Relaxed structures: R-3m PdCoO2(0001) on I4/mmm Mn2Au(110)

3 cells of PdCoO2(0001) on 1 of Mn2Au(110), with [1-100] along [1-10]; the film is strained by +0.0% and −4.2% in the plane and +1.1% along its normal. The learned potential PET-MAD placed the film on the substrate, for up to three pairs of terminations. DFT then relaxed up to 6 Å on each side of the interface, with the rest of the substrate held and the rest of the film rigid, and the same atoms of each slab alone.

The interface (5 Au, 6 Co, 10 Mn, 12 O and 6 Pd atoms), relaxed in r2SCAN+rVV10:
39
Lattice="4.6756 0 0 -2.3378 4.2267 0 0 0 34.56" pbc="T T F"
Au 0 0 6.578
Mn 2.338 1.426 6.578
Mn 0 2.801 6.578
Au 2.338 0 8.916
Mn 0 1.426 8.916
Mn 2.338 2.801 8.916
Au 0 0 11.254
Mn 2.338 1.426 11.254
Mn 0 2.801 11.254
Au 2.308 0 13.597
Mn -0.022 1.437 13.558
Mn 2.313 2.789 13.557
Au -2.309 4.225 15.814
Mn 2.369 1.419 15.971
Mn 0.032 2.805 15.97
Pd 3.059 0.001 18.056
Pd 0.707 1.41 18.061
Pd 3.044 2.822 18.062
O 0.718 1.409 20.18
O 3.056 2.81 20.18
O 0.71 4.223 20.186
Co 2.294 1.405 21.164
Co -0.044 2.814 21.165
Co 2.294 4.223 21.161
O 3.874 1.403 22.151
O 1.536 2.816 22.151
O -0.803 4.223 22.151
Pd 3.866 1.405 24.145
Pd 1.528 2.814 24.145
Pd -0.81 4.223 24.145
O 3.859 1.407 26.108
O 1.521 2.816 26.108
O -0.817 4.225 26.108
Co 0.764 1.408 27.122
Co 3.102 2.817 27.122
Co 0.764 4.225 27.122
O 0 0 28.015
O 2.338 1.409 28.015
O 0 2.818 28.015

The strained slab of R-3m PdCoO2(0001) alone (6 Co, 12 O and 6 Pd atoms), relaxed in r2SCAN+rVV10:
24
Lattice="4.6756 0 0 -2.3378 4.2267 0 0 0 23.04" pbc="T T F"
Pd 3.083 0.009 6.56
Pd 0.745 1.417 6.56
Pd 3.083 2.826 6.56
O 0.712 1.407 8.62
O 3.049 2.816 8.62
O 0.711 4.225 8.62
Co 2.291 1.407 9.602
Co -0.047 2.816 9.602
Co 2.291 4.225 9.602
O 3.871 1.407 10.592
O 1.533 2.817 10.592
O -0.805 4.225 10.591
Pd 3.865 1.408 12.596
Pd 1.527 2.817 12.596
Pd -0.811 4.226 12.596
O 1.521 0.002 14.559
O 3.858 1.41 14.559
O 1.521 2.819 14.559
Co 3.101 0.002 15.573
Co 0.763 1.411 15.573
Co 3.101 2.82 15.573
O -0.001 0.003 16.466
O 2.337 1.412 16.466
O -0.001 2.821 16.466

The interface (5 Au, 6 Co, 10 Mn, 12 O and 6 Pd atoms), relaxed in r2SCAN+rVV10:
39
Lattice="4.6756 0 0 -2.3378 4.2267 0 0 0 34.56" pbc="T T F"
Au 0 0 6.596
Mn 2.338 1.426 6.596
Mn 0 2.801 6.596
Au 2.338 0 8.934
Mn 0 1.426 8.934
Mn 2.338 2.801 8.934
Au 0 0 11.272
Mn 2.338 1.426 11.272
Mn 0 2.801 11.272
Au 2.335 0 13.624
Mn -0.002 1.444 13.579
Mn 2.334 2.782 13.579
Au -2.336 4.225 15.761
Mn 2.339 1.428 15.985
Mn 0.001 2.796 15.985
O 2.349 1.403 17.952
O 0.01 2.821 17.953
O -2.326 4.225 18.026
Co -0.746 1.404 18.986
Co 1.592 2.82 18.986
Co -0.749 4.225 18.987
O 0.831 1.405 19.964
O -1.507 2.819 19.964
O 0.836 4.225 19.965
Pd 0.823 1.404 21.96
Pd -1.515 2.815 21.96
Pd 0.826 4.223 21.961
O 0.816 1.402 23.956
O -1.522 2.811 23.956
O 0.816 4.22 23.956
Co 2.396 1.401 24.94
Co 0.059 2.809 24.94
Co -2.279 4.218 24.94
O -0.699 1.402 25.903
O 1.639 2.811 25.903
O -0.699 4.22 25.903
Pd 1.644 0.006 27.987
Pd -0.694 1.415 27.987
Pd 1.644 2.824 27.987

The strained slab of R-3m PdCoO2(0001) alone (6 Co, 12 O and 6 Pd atoms), relaxed in r2SCAN+rVV10:
24
Lattice="4.6756 0 0 -2.3378 4.2267 0 0 0 23.04" pbc="T T F"
O 2.356 1.404 6.536
O 0.018 2.813 6.535
O -2.32 4.222 6.536
Co -0.745 1.405 7.437
Co 1.592 2.813 7.437
Co -0.745 4.222 7.437
O 0.835 1.405 8.452
O -1.503 2.813 8.452
O 0.835 4.223 8.452
Pd 0.826 1.402 10.433
Pd -1.512 2.811 10.433
Pd 0.826 4.22 10.433
O 0.819 1.402 12.437
O -1.519 2.811 12.437
O 0.819 4.22 12.437
Co 2.399 1.401 13.421
Co 0.062 2.81 13.421
Co -2.276 4.219 13.421
O -0.696 1.402 14.384
O 1.642 2.811 14.384
O -0.696 4.22 14.384
Pd 1.647 0.006 16.468
Pd -0.691 1.415 16.468
Pd 1.647 2.824 16.468
